Relaxed crystal structures

Na4MoSe5 (R-3m), relaxed in r2SCAN:
{"group": "R-3m", "cell": {"a": 4.825, "c": 33.944}, "sites": [["Na", "6c", 0, 0, 0.1953], ["Na", "6c", 0, 0, 0.4125], ["Mo", "3a", 0, 0, 0], ["Se", "3b", 0, 0, 0.5], ["Se", "6c", 0, 0, 0.0732], ["Se", "6c", 0, 0, 0.3252]]}

Na4MoSe5 (P-1), relaxed in r2SCAN:
{"group": "P-1", "cell": {"a": 11.249, "b": 7.366, "c": 7.603, "alpha": 96.55, "beta": 81.99, "gamma": 110.58}, "sites": [["Se", "1a", 0, 0, 0], ["Se", "1b", 0, 0, 0.5], ["Mo", "2i", 0.348, 0.7527, 0.7782], ["Se", "2i", 0.3491, 1.064, 0.8554], ["Se", "2i", 0.2088, 0.6094, 0.5582], ["Se", "2i", 0.5537, 0.7603, 0.6671], ["Se", "2i", 0.2677, 0.5722, 0.0296], ["Na", "2i", 0.4386, 0.6365, 0.3138], ["Na", "2i", 0.0197, 0.2927, 0.2757], ["Na", "2i", 0.831, 0.7634, 0.2605], ["Na", "2i", 0.1828, 0.9398, 0.2064]]}

Na4MoSe5 (P213), no spin, relaxed in r2SCAN:
{"group": "P2_13", "cell": {"a": 10.223}, "sites": [["Se", "4a", 0.1533, 0.1533, 0.1533], ["Mo", "4a", 0.8494, 0.8494, 0.8494], ["Se", "4a", 0.7199, 0.7199, 0.7199], ["Se", "12b", 0.0191, 0.9389, 0.7256], ["Na", "4a", 0.3272, 0.3272, 0.3272], ["Na", "12b", 0.2739, 0.0206, 0.4433]]}

Na4MoSe5 (P1), relaxed in r2SCAN:
{"group": "P1", "cell": {"a": 8.65, "b": 8.673, "c": 28.724, "alpha": 87.01, "beta": 92.69, "gamma": 119.9}, "sites": [["Mo", "1a", 0, 0, 0], ["Mo", "1a", 0.1434, 0.4293, 0.0004], ["Mo", "1a", 0.2861, 0.8568, 0.0004], ["Mo", "1a", 0.4297, 0.2861, -0.0001], ["Mo", "1a", 0.5723, 0.7143, -0.0001], ["Mo", "1a", 0.715, 0.1428, -0.0007], ["Mo", "1a", 0.8567, 0.5709, -0.0001], ["Se", "1a", 0.34, 0.6595, 0.0587], ["Se", "1a", 0.4836, 0.0884, 0.058], ["Se", "1a", 0.6247, 0.5162, 0.0582], ["Se", "1a", 0.7673, 0.9455, 0.058], ["Se", "1a", 0.9086, 0.3725, 0.0579], ["Se", "1a", 0.0522, 0.8015, 0.0583], ["Se", "1a", 0.1963, 0.2306, 0.0583], ["Se", "1a", 0.3279, 0.6741, 0.9419], ["Se", "1a", 0.4698, 0.1016, 0.9418], ["Se", "1a", 0.6138, 0.5311, 0.9415], ["Se", "1a", 0.7572, 0.9592, 0.9413], ["Se", "1a", 0.901, 0.3894, 0.9415], ["Se", "1a", 0.0424, 0.8162, 0.9421], ["Se", "1a", 0.1855, 0.2464, 0.9422], ["Na", "1a", 0.5998, 0.0178, 0.17], ["Na", "1a", 0.9253, 0.6726, 0.1699], ["Na", "1a", 0.2695, 0.3415, 0.1711], ["Se", "1a", 0.2537, 0.0048, 0.176], ["Se", "1a", 0.937, 0.3456, 0.1715], ["Se", "1a", 0.5869, 0.6797, 0.1765], ["Se", "1a", 0.3922, 0.0032, 0.2503], ["Se", "1a", 0.0492, 0.3329, 0.2493], ["Se", "1a", 0.7238, 0.6664, 0.2501], ["Na", "1a", 0.0487, -0.0002, 0.2645], ["Na", "1a", 0.3791, 0.6642, 0.2641], ["Na", "1a", 0.7157, 0.3325, 0.2668], ["Na", "1a", 0.3573, -0.0129, 0.3484], ["Na", "1a", 0.0262, 0.3216, 0.348], ["Na", "1a", 0.6911, 0.6557, 0.3482], ["Se", "1a", 0.0309, -0.015, 0.3744], ["Se", "1a", 0.3636, 0.6511, 0.3745], ["Se", "1a", 0.6979, 0.3183, 0.3746], ["Na", "1a", 0.6999, -0.0192, 0.4066], ["Na", "1a", 0.0329, 0.647, 0.4067], ["Na", "1a", 0.3668, 0.3143, 0.4066], ["Na", "1a", 0.0407, -0.0282, 0.4757], ["Na", "1a", 0.3739, 0.6388, 0.4758], ["Na", "1a", 0.707, 0.3052, 0.4758], ["Se", "1a", 0.7096, -0.0328, 0.5078], ["Se", "1a", 0.0437, 0.6346, 0.5081], ["Se", "1a", 0.3771, 0.3017, 0.5079], ["Na", "1a", 0.3805, -0.0347, 0.54], ["Na", "1a", 0.0449, 0.2952, 0.5393], ["Na", "1a", 0.7136, 0.631, 0.5398], ["Na", "1a", 0.7161, -0.0488, 0.609], ["Na", "1a", 0.0544, 0.6213, 0.6089], ["Na", "1a", 0.3864, 0.2924, 0.6089], ["Se", "1a", 0.3919, -0.0453, 0.6416], ["Se", "1a", 0.0525, 0.2793, 0.6405], ["Se", "1a", 0.7231, 0.6187, 0.6417], ["Na", "1a", 0.0615, -0.0536, 0.6675], ["Na", "1a", 0.3819, 0.6131, 0.6722], ["Na", "1a", 0.7236, 0.2815, 0.6675], ["Na", "1a", 0.4392, -0.0482, 0.7494], ["Na", "1a", 0.0858, 0.2592, 0.7434], ["Na", "1a", 0.6997, 0.6071, 0.7458], ["Se", "1a", 0.7943, 0.3162, 0.7672], ["Se", "1a", 0.3786, 0.5974, 0.7707], ["Se", "1a", 0.6191, 0.1682, 0.8334], ["Se", "1a", 0.4293, 0.3181, 0.817], ["Se", "1a", 1.0711, 0.8859, 0.7686], ["Se", "1a", 0.1412, 0.0847, 0.8303], ["Na", "1a", 0.1009, 0.5909, 0.819]]}

Na4MoSe5 (P1), relaxed in r2SCAN:
{"group": "P1", "cell": {"a": 8.556, "b": 8.918, "c": 26.061, "alpha": 92.74, "beta": 93.02, "gamma": 83.35}, "sites": [["Mo", "1a", 0, 0, 0], ["Mo", "1a", 0.126, 0.6246, -0.0008], ["Mo", "1a", 0.2513, 0.2504, -0.0005], ["Mo", "1a", 0.3758, 0.8755, 0.0002], ["Mo", "1a", 0.5002, 0.4996, -0.0007], ["Mo", "1a", 0.6257, 0.1247, -0.0002], ["Mo", "1a", 0.7508, 0.7501, -0.0005], ["Mo", "1a", 0.875, 0.375, -0.0011], ["Se", "1a", 0.0493, 0.2171, 0.0631], ["Se", "1a", 0.1746, 0.8399, 0.0634], ["Se", "1a", 0.2994, 0.4661, 0.0633], ["Se", "1a", 0.4237, 0.0917, 0.0638], ["Se", "1a", 0.5497, 0.7155, 0.0634], ["Se", "1a", 0.6747, 0.3416, 0.0633], ["Se", "1a", 0.7992, 0.965, 0.0638], ["Se", "1a", 0.9249, 0.59, 0.063], ["Se", "1a", 0.0312, 0.1995, 0.9358], ["Se", "1a", 0.1561, 0.8261, 0.9361], ["Se", "1a", 0.281, 0.4496, 0.9352], ["Se", "1a", 0.4066, 0.0747, 0.9358], ["Se", "1a", 0.5306, 0.7005, 0.936], ["Se", "1a", 0.6553, 0.324, 0.9355], ["Se", "1a", 0.7805, 0.9505, 0.9359], ["Se", "1a", 0.9052, 0.5759, 0.9356], ["Na", "1a", 0.6168, 0.0919, 0.1753], ["Na", "1a", 0.6161, 0.5924, 0.1766], ["Na", "1a", 0.0723, 0.3943, 0.1752], ["Na", "1a", 0.0725, 0.8959, 0.1763], ["Se", "1a", -0.0732, 0.1677, 0.2261], ["Se", "1a", -0.0721, 0.6673, 0.2261], ["Se", "1a", 0.4106, 0.3666, 0.1988], ["Se", "1a", 0.4105, 0.8682, 0.2001], ["Na", "1a", 0.2841, 1.1382, 0.2554], ["Na", "1a", 0.2847, 0.637, 0.2551], ["Na", "1a", 1.0028, 0.4243, 0.299], ["Na", "1a", 0.6432, 0.8142, 0.2783], ["Na", "1a", 0.0044, -0.0757, 0.2993], ["Na", "1a", 0.6411, 0.3105, 0.2781], ["Se", "1a", 0.3553, 0.908, 0.3399], ["Se", "1a", 0.3547, 0.4076, 0.3396], ["Se", "1a", 0.8635, 0.1895, 0.3554], ["Se", "1a", 0.8641, 0.6897, 0.3555], ["Na", "1a", 0.6713, 0.9675, 0.4], ["Na", "1a", 0.6715, 0.4678, 0.3997], ["Na", "1a", 0.1815, 0.1951, 0.3961], ["Na", "1a", 0.1821, 0.6954, 0.3961], ["Se", "1a", 0.3538, 0.9393, 0.4354], ["Se", "1a", 0.354, 0.439, 0.435], ["Se", "1a", 0.8462, 0.2103, 0.4497], ["Se", "1a", 0.8463, 0.7103, 0.4498], ["Na", "1a", 0.0367, -0.0512, 0.4997], ["Na", "1a", 0.0366, 0.449, 0.4997], ["Na", "1a", 0.5366, 0.1986, 0.4996], ["Na", "1a", 0.5368, 0.699, 0.4998], ["Se", "1a", 0.7194, -0.0416, 0.5641], ["Se", "1a", 0.7195, 0.4587, 0.5643], ["Se", "1a", 0.2272, 0.1874, 0.5495], ["Se", "1a", 0.2271, 0.6875, 0.5498], ["Na", "1a", 0.4021, -0.07, 0.5996], ["Na", "1a", 0.402, 0.4302, 0.5995], ["Na", "1a", 0.8915, 0.2023, 0.6032], ["Na", "1a", 0.8918, 0.7027, 0.6034], ["Se", "1a", 0.7186, -0.01, 0.6596], ["Se", "1a", 0.7185, 0.49, 0.6598], ["Se", "1a", 0.2095, 0.2083, 0.6438], ["Se", "1a", 0.2098, 0.708, 0.6441], ["Na", "1a", 0.0703, -0.0264, 0.7005], ["Na", "1a", 0.431, 0.5835, 0.7215], ["Na", "1a", 0.4323, 0.088, 0.7209], ["Na", "1a", 0.7891, 0.7601, 0.7442], ["Na", "1a", 0.0698, 0.4733, 0.7001], ["Na", "1a", 0.0008, 1.0034, 0.8246], ["Se", "1a", 0.1456, -0.2694, 0.7734], ["Se", "1a", 0.1469, 0.2299, 0.7734], ["Se", "1a", 0.6632, 0.0311, 0.7996], ["Se", "1a", 0.663, 0.53, 0.8004], ["Na", "1a", 0.4564, 0.807, 0.8224], ["Na", "1a", 0.457, 0.3052, 0.8241], ["Na", "1a", 0.7898, 0.2605, 0.7442], ["Na", "1a", 1.002, 0.5019, 0.8231]]}

Na4MoSe5 (I4), relaxed in r2SCAN:
{"group": "I4", "cell": {"a": 9.056, "c": 5.99}, "sites": [["Mo", "2a", 0, 0, 0.1], ["Se", "2a", 0, 0, 0.4876], ["Se", "8c", 0.2545, 0.0851, 0.0023], ["Na", "8c", 0.1938, 0.4045, 0.0046]]}

Na4MoSe5 (P1), relaxed in r2SCAN:
{"group": "P1", "cell": {"a": 8.627, "b": 8.664, "c": 28.257, "alpha": 91.96, "beta": 90.21, "gamma": 119.56}, "sites": [["Mo", "1a", 0, 0, 0], ["Mo", "1a", 0.1432, 0.4285, 0.0005], ["Mo", "1a", 0.2862, 0.8573, 0], ["Mo", "1a", 0.429, 0.285, 0.0001], ["Mo", "1a", 0.5716, 0.7138, 0], ["Mo", "1a", 0.714, 0.1421, -0.0004], ["Mo", "1a", 0.8566, 0.5705, -0.0004], ["Se", "1a", 0.3391, 0.676, 0.0595], ["Se", "1a", 0.4822, 0.1036, 0.0591], ["Se", "1a", 0.6244, 0.5321, 0.0591], ["Se", "1a", 0.7668, 0.9611, 0.059], ["Se", "1a", 0.9082, 0.3888, 0.0589], ["Se", "1a", 0.052, 0.8175, 0.059], ["Se", "1a", 0.1957, 0.2464, 0.0594], ["Se", "1a", 0.3273, 0.6564, 0.9409], ["Se", "1a", 0.4703, 0.0852, 0.9406], ["Se", "1a", 0.6126, 0.5134, 0.9407], ["Se", "1a", 0.7563, 0.9418, 0.9406], ["Se", "1a", 0.9005, 0.371, 0.9411], ["Se", "1a", 0.0419, 0.7998, 0.9409], ["Se", "1a", 0.1854, 0.2289, 0.9411], ["Na", "1a", 0.5984, 0.0675, 0.1735], ["Na", "1a", 0.923, 0.7212, 0.1731], ["Na", "1a", 0.2678, 0.3904, 0.1747], ["Se", "1a", 0.2499, 1.0542, 0.1784], ["Se", "1a", 0.9344, 0.3943, 0.1736], ["Se", "1a", 0.5825, 0.7297, 0.1788], ["Se", "1a", 0.3887, 0.0765, 0.2541], ["Se", "1a", 0.045, 0.4058, 0.253], ["Se", "1a", 0.7203, 0.7397, 0.2538], ["Na", "1a", 0.0441, 0.0762, 0.2693], ["Na", "1a", 0.3743, 0.7403, 0.2688], ["Na", "1a", 0.7106, 0.4097, 0.2718], ["Na", "1a", 0.3524, 0.085, 0.354], ["Na", "1a", 0.0212, 0.4193, 0.3537], ["Na", "1a", 0.6858, 0.7535, 0.3538], ["Se", "1a", 0.0254, 0.0904, 0.3798], ["Se", "1a", 0.3584, 0.7561, 0.3799], ["Se", "1a", 0.6921, 0.4236, 0.3801], ["Na", "1a", 0.6952, 0.0958, 0.413], ["Na", "1a", 0.0277, 0.762, 0.4128], ["Na", "1a", 0.3606, 0.428, 0.4133], ["Na", "1a", 0.0355, 0.1063, 0.4835], ["Na", "1a", 0.3686, 0.7732, 0.4831], ["Na", "1a", 0.7016, 0.4396, 0.4832], ["Se", "1a", 0.7057, 0.1124, 0.5154], ["Se", "1a", 0.0389, 0.7792, 0.515], ["Se", "1a", 0.3694, 0.4425, 0.5161], ["Na", "1a", 0.3786, 0.1157, 0.5488], ["Na", "1a", 0.0396, 0.4536, 0.5481], ["Na", "1a", 0.7044, 0.7802, 0.548], ["Na", "1a", 0.7277, 0.1283, 0.6188], ["Na", "1a", 0.0498, 0.8041, 0.6176], ["Na", "1a", 0.3603, 0.4431, 0.6192], ["Se", "1a", 0.3868, 0.1278, 0.6523], ["Se", "1a", 0.0463, 0.4719, 0.6513], ["Se", "1a", 0.7193, 0.8009, 0.6496], ["Na", "1a", 0.0394, 0.1076, 0.6976], ["Na", "1a", 0.3942, 0.7963, 0.6757], ["Na", "1a", 0.7078, 0.4746, 0.6724], ["Na", "1a", 0.4974, 0.1523, 0.7538], ["Na", "1a", 0.0404, 0.5853, 0.7491], ["Na", "1a", 0.3226, 0.4416, 0.8194], ["Se", "1a", 0.7429, 0.3807, 0.8336], ["Se", "1a", 0.4186, 0.7936, 0.7803], ["Se", "1a", 0.6832, 0.5396, 0.7751], ["Se", "1a", -0.0795, 0.2686, 0.7997], ["Se", "1a", 0.1611, 1.0567, 0.7986], ["Se", "1a", 0.2178, 0.8385, 0.8293], ["Na", "1a", 0.7808, -0.1035, 0.817]]}

Na4MoSe5 (P-1), relaxed in r2SCAN:
{"group": "P-1", "cell": {"a": 7.069, "b": 8.402, "c": 8.964, "alpha": 101.09, "beta": 81.94, "gamma": 74.83}, "sites": [["Mo", "2i", 0.8427, 0.2898, 0.2168], ["Se", "2i", 0.7853, 0.1768, 0.9634], ["Se", "2i", 0.6023, 0.5582, 0.3007], ["Se", "2i", -0.047, 0.248, 0.4603], ["Se", "2i", 0.1488, 0.3388, 0.1129], ["Se", "2i", 0.6447, 0.0719, 0.2916], ["Na", "1e", 0.5, 0.5, 0], ["Na", "1d", 0.5, 0, 0], ["Na", "2i", 0.2986, 0.9348, 0.3924], ["Na", "2i", 0.7065, 0.6145, 0.6043], ["Na", "2i", 0.088, 0.2781, 0.7891]]}

Na4TcSe5 (P-1), no spin, relaxed in r2SCAN:
{"group": "P-1", "cell": {"a": 7.408, "b": 7.875, "c": 8.837, "alpha": 99.59, "beta": 79.8, "gamma": 73.33}, "sites": [["Tc", "2i", 0.9124, 0.1343, 0.1452], ["Se", "2i", 0.8259, 0.1584, 0.9026], ["Se", "2i", 0.6481, 0.4716, 0.2706], ["Se", "2i", 0.0118, 0.1357, 0.4505], ["Se", "2i", 0.1487, 0.3003, 0.1483], ["Se", "2i", 0.6516, 0.0405, 0.2763], ["Na", "1e", 0.5, 0.5, 0], ["Na", "1d", 0.5, 0, 0], ["Na", "2i", 0.3806, 0.8439, 0.3852], ["Na", "2i", 0.6964, 0.5965, 0.5837], ["Na", "2i", 0.105, 0.3331, 0.8176]]}

Na4MoSe5 (P-1), relaxed in r2SCAN:
{"group": "P-1", "cell": {"a": 7.402, "b": 7.889, "c": 8.916, "alpha": 99, "beta": 80.77, "gamma": 73.66}, "sites": [["Mo", "2i", 0.9197, 0.1314, 0.1541], ["Se", "2i", 0.8195, 0.1616, 0.9078], ["Se", "2i", 0.6447, 0.4856, 0.2729], ["Se", "2i", 0.0146, 0.1366, 0.4541], ["Se", "2i", 0.1452, 0.3086, 0.1495], ["Se", "2i", 0.649, 0.0506, 0.279], ["Na", "1e", 0.5, 0.5, 0], ["Na", "1d", 0.5, 0, 0], ["Na", "2i", 0.3763, 0.8453, 0.3837], ["Na", "2i", 0.6962, 0.5826, 0.5825], ["Na", "2i", 0.105, 0.3249, 0.8113]]}

Na4MoSe5 (P-1), relaxed in r2SCAN:
{"group": "P-1", "cell": {"a": 7.395, "b": 8.136, "c": 18.573, "alpha": 84.65, "beta": 88.11, "gamma": 89.33}, "sites": [["Na", "2i", 0.0316, 0.2869, 0.4049], ["Na", "2i", 0.1006, 0.1039, 0.2068], ["Na", "2i", 0.1134, 0.5367, 0.2017], ["Na", "2i", 0.197, 0.3851, 0.9883], ["Na", "2i", 0.2511, 0.8692, 0.9745], ["Na", "2i", 0.404, 0.6693, 0.8085], ["Na", "2i", 0.4327, 0.0186, 0.3826], ["Na", "2i", 0.4426, 0.5333, 0.3829], ["Mo", "2i", 0.1413, 0.2251, 0.6004], ["Mo", "2i", 0.4921, 0.8349, 0.1429], ["Se", "2i", 0.074, 0.6561, 0.8933], ["Se", "2i", 0.1431, 0.7551, 0.4503], ["Se", "2i", 0.1715, 0.4341, 0.6752], ["Se", "2i", 0.1717, 0.9734, 0.6678], ["Se", "2i", 0.1957, 0.156, 0.857], ["Se", "2i", 0.3079, 0.2986, 0.2972], ["Se", "2i", 0.3663, 0.8023, 0.2585], ["Se", "2i", 0.377, 0.0826, 0.0874], ["Se", "2i", 0.3695, 0.2485, 0.5097], ["Se", "2i", 0.4105, 0.6089, 0.0831]]}
